Relaxed structures from a DFT study of Ta(CO)4 adsorbed on Si-terminated TaSi2(10-12)

They can include metastable forms and reference structures, such as a clean host or a free molecule. Learned potentials proposed many of the starting structures, and made any amorphous part.

A slab (C4O4Si60Ta28), relaxed in rev-vdW-DF2 with the first 45 atoms held:
96
Lattice="14.3049 0 0 -4.6427 10.6756 0 0 0 25" pbc="T T F"
Si 10.787 1.638 6
Si 6.519 2.264 6.038
Si -0.298 5.197 6
Si 9.74 5.822 6.038
Si 2.923 8.755 6
Si -1.344 9.381 6.038
Si 13.721 0.529 6.488
Si 2.636 4.087 6.488
Si 5.857 7.646 6.488
Ta 8.317 0.564 6.88
Si 4.068 1.101 6.86
Ta 11.538 4.123 6.88
Si 7.289 4.66 6.86
Ta 0.454 7.681 6.88
Si 10.509 8.218 6.86
Ta 0.257 3.004 7.31
Ta 3.478 6.563 7.31
Ta 6.698 10.121 7.31
Ta 1.67 0.107 7.74
Ta 4.891 3.665 7.74
Ta 8.112 7.224 7.74
Si 9.069 3.049 7.759
Si -2.015 6.607 7.759
Si 1.205 10.166 7.759
Si 12.182 1.921 8.132
Si 1.098 5.48 8.132
Si 4.319 9.038 8.132
Si 6.761 2.045 8.581
Si 2.493 2.671 8.62
Si 9.981 5.604 8.581
Si 5.714 6.229 8.62
Si -1.103 9.162 8.581
Si 8.935 9.788 8.62
Si 9.695 0.936 9.069
Si -1.389 4.494 9.069
Si 1.831 8.053 9.069
Si 0.042 1.508 9.442
Si 3.263 5.067 9.442
Si 6.483 8.625 9.442
Ta 4.291 0.971 9.461
Ta 7.512 4.53 9.461
Ta 10.733 8.088 9.461
Ta 10.536 3.411 9.891
Ta -0.548 6.97 9.891
Ta 2.672 10.528 9.891
Ta 11.945 0.526 10.313
Si 5.05 3.456 10.32
Ta 0.874 4.08 10.326
Si 8.257 6.999 10.316
Ta 4.078 7.619 10.314
Si -2.797 10.565 10.341
Si 8.193 2.346 10.688
Si 11.396 5.888 10.693
Si 0.3 9.415 10.72
Si 2.719 2.405 11.249
Si 12.783 3.089 11.176
Si 1.693 6.619 11.153
Si 9.128 9.558 11.207
Si 4.922 10.181 11.16
Si 5.925 6.002 11.255
Si 5.737 1.354 11.542
Si 8.857 4.924 11.719
Si -2.239 8.468 11.671
Ta 0.285 1.407 12.028
Ta 3.503 4.955 12.03
Si 2.505 9.026 12.012
Ta 6.702 8.508 12.053
Si 10.425 1.925 12.202
Si -0.676 5.442 12.201
Ta 6.545 3.781 12.41
Ta 9.761 7.347 12.392
Ta 3.378 0.171 12.536
Ta 7.95 0.936 12.828
Ta 11.128 4.464 12.825
Ta 0.008 8.094 12.92
Si 12.257 0.251 12.956
Si 1.126 3.835 12.973
Si 4.298 7.408 12.98
Si -3.843 9.812 13.228
Si 4.062 2.758 13.324
Si 7.344 6.214 13.263
Si 12.724 2.618 13.588
Si 8.893 3.319 13.603
Si 1.78 6.318 13.578
Si -2.236 6.783 13.567
Si 5.004 9.855 13.603
Si 5.644 1.017 13.914
C 0.271 9.947 14.041
O -0.999 9.604 14.368
Ta 2.443 8.988 14.597
C 3.861 7.897 15.668
C 2.956 10.517 15.934
C 1.18 8.181 16.089
O 4.602 7.284 16.32
O 7.889 0.625 16.735
O 0.497 7.766 16.918

A slab (C4O4Si60Ta28), relaxed in rev-vdW-DF2 with the first 45 atoms held:
96
Lattice="14.3049 0 0 -4.6427 10.6756 0 0 0 25" pbc="T T F"
Si 10.787 1.638 6
Si 6.519 2.264 6.038
Si -0.298 5.197 6
Si 9.74 5.822 6.038
Si 2.923 8.755 6
Si -1.344 9.381 6.038
Si 13.721 0.529 6.488
Si 2.636 4.087 6.488
Si 5.857 7.646 6.488
Ta 8.317 0.564 6.88
Si 4.068 1.101 6.86
Ta 11.538 4.123 6.88
Si 7.289 4.66 6.86
Ta 0.454 7.681 6.88
Si 10.509 8.218 6.86
Ta 0.257 3.004 7.31
Ta 3.478 6.563 7.31
Ta 6.698 10.121 7.31
Ta 1.67 0.107 7.74
Ta 4.891 3.665 7.74
Ta 8.112 7.224 7.74
Si 9.069 3.049 7.759
Si -2.015 6.607 7.759
Si 1.205 10.166 7.759
Si 12.182 1.921 8.132
Si 1.098 5.48 8.132
Si 4.319 9.038 8.132
Si 6.761 2.045 8.581
Si 2.493 2.671 8.62
Si 9.981 5.604 8.581
Si 5.714 6.229 8.62
Si -1.103 9.162 8.581
Si 8.935 9.788 8.62
Si 9.695 0.936 9.069
Si -1.389 4.494 9.069
Si 1.831 8.053 9.069
Si 0.042 1.508 9.442
Si 3.263 5.067 9.442
Si 6.483 8.625 9.442
Ta 4.291 0.971 9.461
Ta 7.512 4.53 9.461
Ta 10.733 8.088 9.461
Ta 10.536 3.411 9.891
Ta -0.548 6.97 9.891
Ta 2.672 10.528 9.891
Ta 11.954 0.513 10.298
Si 5.049 3.449 10.305
Ta 0.864 4.072 10.296
Si 8.239 7.006 10.298
Ta 4.082 7.638 10.303
Si -2.802 10.563 10.316
Si 8.183 2.319 10.697
Si 11.413 5.866 10.688
Si 0.319 9.436 10.701
Si 12.772 3.073 11.161
Si 1.693 6.644 11.18
Si 4.909 10.203 11.181
Si 2.711 2.469 11.251
Si 5.925 6.03 11.278
Si 9.118 9.573 11.291
Si 5.662 1.367 11.713
Si 8.896 4.901 11.655
Si -2.213 8.462 11.742
Ta 0.288 1.438 12.005
Ta 3.52 4.974 12.026
Ta 6.726 8.534 12.022
Si 10.387 1.954 12.244
Si -0.686 5.479 12.18
Si 2.539 9.051 12.221
Ta 3.35 0.238 12.375
Ta 6.551 3.797 12.369
Ta 9.788 7.322 12.366
Ta 11.153 4.476 12.842
Si 12.189 0.275 12.942
Ta 7.918 0.936 12.852
Si 1.125 3.845 12.935
Ta 0.046 8.03 12.857
Si 4.33 7.399 12.957
Si 4.157 2.677 13.236
Si -3.639 9.928 13.203
Si 7.52 6.223 13.273
Si 12.815 2.664 13.57
Si 1.684 6.204 13.586
Si 4.899 9.775 13.586
Si 1.01 10.436 13.624
Si 8.832 3.421 13.658
Si -2.186 6.809 13.747
C 10.169 7.991 14.431
O -3.878 9.251 14.799
Ta 9.682 6.041 15.029
C 10.948 4.77 16.143
C 7.931 5.564 16.111
C 9.969 7.226 16.704
O 11.641 4.13 16.807
O 6.994 5.346 16.754
O 10.128 7.94 17.595

A slab (C4O4Si60Ta28), relaxed in rev-vdW-DF2 with the first 45 atoms held:
96
Lattice="14.3049 0 0 -4.6427 10.6756 0 0 0 25" pbc="T T F"
Si 10.787 1.638 6
Si 6.519 2.264 6.038
Si -0.298 5.197 6
Si 9.74 5.822 6.038
Si 2.923 8.755 6
Si -1.344 9.381 6.038
Si 13.721 0.529 6.488
Si 2.636 4.087 6.488
Si 5.857 7.646 6.488
Ta 8.317 0.564 6.88
Si 4.068 1.101 6.86
Ta 11.538 4.123 6.88
Si 7.289 4.66 6.86
Ta 0.454 7.681 6.88
Si 10.509 8.218 6.86
Ta 0.257 3.004 7.31
Ta 3.478 6.563 7.31
Ta 6.698 10.121 7.31
Ta 1.67 0.107 7.74
Ta 4.891 3.665 7.74
Ta 8.112 7.224 7.74
Si 9.069 3.049 7.759
Si -2.015 6.607 7.759
Si 1.205 10.166 7.759
Si 12.182 1.921 8.132
Si 1.098 5.48 8.132
Si 4.319 9.038 8.132
Si 6.761 2.045 8.581
Si 2.493 2.671 8.62
Si 9.981 5.604 8.581
Si 5.714 6.229 8.62
Si -1.103 9.162 8.581
Si 8.935 9.788 8.62
Si 9.695 0.936 9.069
Si -1.389 4.494 9.069
Si 1.831 8.053 9.069
Si 0.042 1.508 9.442
Si 3.263 5.067 9.442
Si 6.483 8.625 9.442
Ta 4.291 0.971 9.461
Ta 7.512 4.53 9.461
Ta 10.733 8.088 9.461
Ta 10.536 3.411 9.891
Ta -0.548 6.97 9.891
Ta 2.672 10.528 9.891
Ta 11.937 0.509 10.321
Si 5.06 3.443 10.31
Ta 0.868 4.058 10.331
Si 8.262 6.989 10.302
Ta 4.085 7.637 10.288
Si -2.787 10.565 10.342
Si 8.166 2.323 10.7
Si 11.414 5.865 10.698
Si 0.311 9.451 10.715
Si 1.682 6.638 11.147
Si 9.168 9.559 11.133
Si 2.76 2.475 11.177
Si 12.793 3.068 11.226
Si 5.939 6.027 11.24
Si 4.91 10.181 11.154
Si 8.864 4.885 11.729
Si -2.22 8.455 11.712
Si 5.57 1.372 11.799
Ta 0.327 1.358 12.03
Ta 3.536 5.02 11.981
Ta 6.726 8.513 12.041
Si 10.346 1.943 12.149
Si -0.694 5.483 12.234
Si 2.524 9.071 12.192
Ta 6.519 3.791 12.41
Ta 9.75 7.282 12.36
Ta 3.233 0.287 12.528
Ta 7.887 0.921 12.835
Ta 11.158 4.442 12.843
Ta 0.047 8.045 12.85
Si 4.338 7.495 12.914
Si 12.213 0.334 12.997
Si 1.277 3.997 12.972
Si 7.35 6.192 13.245
Si 3.977 2.802 13.314
Si 9.504 9.556 13.52
Si 8.866 3.301 13.631
Si 1.945 6.469 13.556
Si -2.219 6.856 13.641
Si 5.051 9.937 13.57
C 1.189 0.189 13.723
Si 12.899 2.626 13.72
Si 1.021 10.408 13.657
O 2.331 0.052 14.468
Ta 1.479 2.138 14.75
C 0.773 3.861 15.702
C 0.087 1.345 16.093
C 3.057 2.42 16.131
O 0.405 4.787 16.295
O 13.644 0.886 16.847
O 3.884 2.587 16.918

A slab (C4O4Si60Ta28), relaxed in rev-vdW-DF2 with the first 45 atoms held:
96
Lattice="14.3049 0 0 -4.6427 10.6756 0 0 0 25" pbc="T T F"
Si 10.787 1.638 6
Si 6.519 2.264 6.038
Si -0.298 5.197 6
Si 9.74 5.822 6.038
Si 2.923 8.755 6
Si -1.344 9.381 6.038
Si 13.721 0.529 6.488
Si 2.636 4.087 6.488
Si 5.857 7.646 6.488
Ta 8.317 0.564 6.88
Si 4.068 1.101 6.86
Ta 11.538 4.123 6.88
Si 7.289 4.66 6.86
Ta 0.454 7.681 6.88
Si 10.509 8.218 6.86
Ta 0.257 3.004 7.31
Ta 3.478 6.563 7.31
Ta 6.698 10.121 7.31
Ta 1.67 0.107 7.74
Ta 4.891 3.665 7.74
Ta 8.112 7.224 7.74
Si 9.069 3.049 7.759
Si -2.015 6.607 7.759
Si 1.205 10.166 7.759
Si 12.182 1.921 8.132
Si 1.098 5.48 8.132
Si 4.319 9.038 8.132
Si 6.761 2.045 8.581
Si 2.493 2.671 8.62
Si 9.981 5.604 8.581
Si 5.714 6.229 8.62
Si -1.103 9.162 8.581
Si 8.935 9.788 8.62
Si 9.695 0.936 9.069
Si -1.389 4.494 9.069
Si 1.831 8.053 9.069
Si 0.042 1.508 9.442
Si 3.263 5.067 9.442
Si 6.483 8.625 9.442
Ta 4.291 0.971 9.461
Ta 7.512 4.53 9.461
Ta 10.733 8.088 9.461
Ta 10.536 3.411 9.891
Ta -0.548 6.97 9.891
Ta 2.672 10.528 9.891
Ta 11.952 0.513 10.341
Si 5.05 3.438 10.317
Ta 0.867 4.087 10.294
Si 8.261 6.998 10.3
Ta 4.084 7.632 10.293
Si -2.819 10.575 10.333
Si 8.184 2.319 10.698
Si 11.404 5.881 10.682
Si 0.327 9.422 10.691
Si 2.723 2.473 11.181
Si 12.777 3.068 11.212
Si 1.686 6.643 11.159
Si 4.91 10.194 11.15
Si 5.904 6.007 11.261
Si 9.155 9.566 11.264
Si 5.652 1.327 11.703
Si 8.866 4.898 11.714
Si -2.211 8.47 11.7
Ta 0.289 1.411 12.044
Ta 3.481 4.974 12.03
Ta 6.704 8.502 12.013
Si 10.391 1.939 12.222
Si -0.705 5.529 12.187
Si 2.522 9.047 12.21
Ta 6.551 3.777 12.391
Ta 9.767 7.302 12.354
Ta 3.256 0.27 12.466
Ta 7.904 0.909 12.832
Ta 11.151 4.491 12.822
Ta 0.032 8.054 12.848
Si 1.039 3.947 12.922
Si 4.323 7.413 12.93
Si 12.146 0.28 13.009
Si 4.206 2.71 13.174
Si 7.379 6.226 13.226
Si -3.75 9.656 13.346
Si 8.878 3.317 13.628
Si 1.741 6.311 13.576
Si -2.231 6.881 13.643
Si 4.949 9.794 13.551
Si 0.996 10.445 13.634
Si 13.001 2.911 13.746
C 1.806 0.991 13.87
Ta 13.834 0.703 14.92
O 1.611 1.397 15.049
C 7.44 10.569 15.661
C 9.915 9.802 16.154
O 6.499 10.085 16.15
C -0.883 2.155 16.384
O 10.216 8.907 16.815
O -1.101 2.954 17.19
